Relaxed surfaces of SrTaO3 (I4/mcm)

Miller indices refer to the conventional cell with roughly a = 5.7 Å, c = 8.1 Å. A slab's termination, or an adsorbate's site, needn't be the most stable one. Unless it was free, the lattice is the bulk crystal's, which may come from another functional.

A (114) slab (36 O, 12 Sr and 12 Ta atoms), relaxed in r2SCAN with the first 26 atoms held:
60
Lattice="8.0451 0 0 4.0226 9.0021 0 0 0 26.3023" pbc="T T F"
O 6.034 5.553 11.31
O 4.023 0.906 11.383
O 8.045 0.906 11.383
Ta 4.023 5.407 11.383
Ta 8.045 5.407 11.383
O 10.056 5.261 11.456
O 4.186 3.61 12.285
O 7.882 3.61 12.285
Sr 6.034 8.111 12.285
Sr 10.056 8.111 12.285
O 2.011 1.958 13.114
Ta 4.023 1.812 13.188
Ta 8.045 1.812 13.188
O 4.023 6.313 13.188
O 8.045 6.313 13.188
O 6.034 1.666 13.261
O 0.163 0.015 14.09
O 3.859 0.015 14.09
Sr 6.034 4.516 14.09
Sr 10.056 4.516 14.09
O 10.056 7.365 14.919
O 4.023 2.718 14.993
O 8.045 2.718 14.993
Ta 4.023 7.219 14.993
Ta 8.045 7.219 14.993
O 6.034 7.073 15.066
O 4.003 1.113 7.692
O 8.065 1.113 7.692
O 2.011 3.221 8.131
Ta 4.021 2.973 8.16
Ta 8.046 2.973 8.16
O 6.034 3.2 8.151
Sr 10.056 6.326 8.875
Sr 6.034 6.355 8.856
Ta 4.029 0.213 9.373
Ta 8.038 0.213 9.373
O 6.034 0.083 9.568
O 4.017 4.456 9.56
O 8.051 4.456 9.56
O 6.034 8.99 9.623
O 3.908 7.199 10.527
O 8.159 7.199 10.527
Sr 6.034 2.621 10.675
Sr 2.011 2.659 10.661
O 3.864 5.354 15.636
O 8.204 5.354 15.636
Sr 6.034 0.885 16.319
Sr 2.011 0.934 16.361
O 6.034 3.82 16.592
O 2.011 3.628 16.703
O 4.015 7.906 16.793
O 8.052 7.906 16.793
Ta 4.026 3.618 16.908
Ta 8.042 3.618 16.908
O 4.085 1.889 17.549
O 7.982 1.889 17.549
Sr 6.034 6.212 17.632
Sr 10.056 6.176 17.573
O 4.032 4.888 18.279
O 8.035 4.888 18.279

A (101) slab (36 O, 12 Sr and 12 Ta atoms), relaxed in r2SCAN with the first 22 atoms held:
60
Lattice="5.6888 0 0 0 9.8801 0 0 0 29.3535" pbc="T T F"
Ta 2.844 1.665 12.351
Ta 0 6.605 12.351
O 1.307 0.912 13.419
O 4.151 5.852 13.419
Sr 0 3.316 13.514
O 2.844 3.316 13.514
O 0 8.256 13.514
Sr 2.844 8.256 13.514
O 4.151 0.779 13.608
O 1.307 5.719 13.608
Ta 0 0.027 14.677
Ta 2.844 4.967 14.677
O 4.382 4.215 15.745
O 1.538 9.155 15.745
O 0 1.678 15.84
Sr 2.844 1.678 15.84
Sr 0 6.618 15.84
O 2.844 6.618 15.84
O 1.538 4.081 15.934
O 4.382 9.022 15.934
Ta 0 3.329 17.002
Ta 2.844 8.269 17.002
O 3.264 0.034 8.326
Sr 2.567 2.374 8.329
Ta 5.192 9.803 8.403
O 0.082 1.737 8.703
Sr 5.667 6.481 8.948
O 1.202 4.29 8.993
O 3.035 6.804 8.954
O 1 8.767 8.984
O 4.117 3.996 9.143
Ta 2.978 8.464 9.759
Ta 5.622 3.314 10.008
Sr 2.793 5.129 10.882
O 1.573 2.511 11.075
O 4.404 7.521 11.156
O 5.624 4.89 11.292
O 2.794 9.807 11.322
O 4.489 2.307 11.392
O 1.547 7.295 11.352
Sr 0.086 9.794 11.394
O 2.894 0.126 18.032
Sr 5.603 0.14 17.96
O 4.142 2.639 18.001
O 1.199 7.626 17.962
O 0.064 5.044 18.062
O 1.285 2.412 18.197
O 4.116 7.423 18.279
Sr 2.896 4.804 18.471
Ta 0.067 6.619 19.346
Ta 2.711 1.469 19.594
O 1.572 5.938 20.21
O 4.688 1.166 20.369
O 2.654 3.13 20.4
Sr 0.022 3.453 20.406
O 4.486 5.643 20.361
O 5.606 8.196 20.651
O 2.425 0.019 21.028
Ta 0.497 0.131 20.95
Sr 3.121 7.559 21.024

A (110) slab (18 O, 6 Sr and 6 Ta atoms), relaxed in r2SCAN with the first 10 atoms held:
30
Lattice="5.7004 0 0 -0.0233 5.7004 0 0 0 25.6198" pbc="T T F"
Sr 2.85 0 11.723
O 0.115 0.116 11.723
O 2.723 2.734 11.723
Sr -0.012 2.85 11.723
O 4.258 4.275 13.57
Ta 0 0 13.734
O 4.269 1.425 13.734
Ta 2.839 2.85 13.734
O 1.408 4.275 13.734
O 1.419 1.425 13.897
Sr 5.608 2.931 7.768
O 3.075 3.087 7.781
O 5.441 5.463 7.781
Sr 2.908 5.62 7.768
O 1.419 1.425 9.49
O 4.269 1.425 9.731
Ta 2.841 2.853 9.694
O 1.408 4.275 9.731
Ta 5.674 5.698 9.694
O 4.258 4.275 10.006
O 2.923 2.935 15.736
O 5.593 5.616 15.736
Sr 2.843 0.008 15.865
Sr -0.004 2.843 15.865
O 1.419 1.425 17.631
O 4.269 1.425 17.694
Ta 2.85 2.861 17.655
O 1.408 4.275 17.694
Ta 5.666 5.689 17.655
O 4.258 4.275 17.78

A (112) slab (48 O, 16 Sr and 16 Ta atoms), relaxed in r2SCAN with the first 32 atoms held:
80
Lattice="8.0451 0 0 0 11.4008 0 0 0 26.8007" pbc="T T F"
O 6.034 2.7 11.859
O 6.034 8.4 11.859
Ta 0 2.815 11.975
Ta 4.023 2.815 11.975
Sr 2.011 5.666 11.975
Sr 6.034 5.666 11.975
Ta 0 8.516 11.975
Ta 4.023 8.516 11.975
Sr 2.011 11.366 11.975
Sr 6.034 11.366 11.975
O 2.011 2.931 12.091
O 2.011 8.631 12.091
O 0 1.384 13.4
O 4.023 1.384 13.4
O 4.186 4.235 13.4
O 7.882 4.235 13.4
O 0 7.085 13.4
O 4.023 7.085 13.4
O 4.186 9.935 13.4
O 7.882 9.935 13.4
O 2.011 5.539 14.71
O 2.011 11.239 14.71
Sr 2.011 2.804 14.825
Sr 6.034 2.804 14.825
Ta 0 5.654 14.825
Ta 4.023 5.654 14.825
Sr 2.011 8.504 14.825
Sr 6.034 8.504 14.825
Ta 0 11.354 14.825
Ta 4.023 11.354 14.825
O 6.034 0.069 14.941
O 6.034 5.769 14.941
O 4.133 4.298 7.946
O 7.935 4.298 7.946
O 0.024 7.342 8.095
O 3.998 7.342 8.095
Sr 2.011 3.135 8.433
Sr 6.034 3.096 9.044
Sr 6.034 8.446 8.975
Ta 0.001 5.749 9.08
Ta 4.022 5.749 9.08
Sr 2.011 8.468 9.072
O 2.011 5.586 9.244
O 6.034 5.918 9.407
O 2.011 0.021 9.477
O 6.034 0.375 9.524
Ta 0.017 0.267 9.597
Ta 4.006 0.267 9.597
O 0.204 2.12 9.915
O 3.819 2.12 9.915
O 4.108 9.843 10.38
O 7.959 9.843 10.38
O 0.247 7.123 10.693
O 3.775 7.123 10.693
O 4.12 4.507 10.8
O 7.948 4.507 10.8
O 0.114 1.505 16.094
O 3.909 1.505 16.094
O 4.031 9.781 16.071
O 8.037 9.781 16.071
O 4.073 4.24 16.216
O 7.995 4.24 16.216
O 0.18 7.058 16.211
O 3.842 7.058 16.211
O 6.034 8.31 17.496
O 6.034 2.715 17.609
O 2.011 2.995 17.598
Sr 6.034 5.619 17.567
Sr 2.011 5.668 17.558
Ta 0.03 2.647 17.682
Ta 3.993 2.647 17.682
O 2.011 8.595 17.698
Ta 4.036 8.645 17.676
Ta 8.031 8.645 17.676
Sr 6.034 0.09 19.049
Sr 2.011 11.191 19.049
O 0.097 1.43 19.072
O 3.926 1.43 19.072
O 4.145 9.861 19.064
O 7.922 9.861 19.064
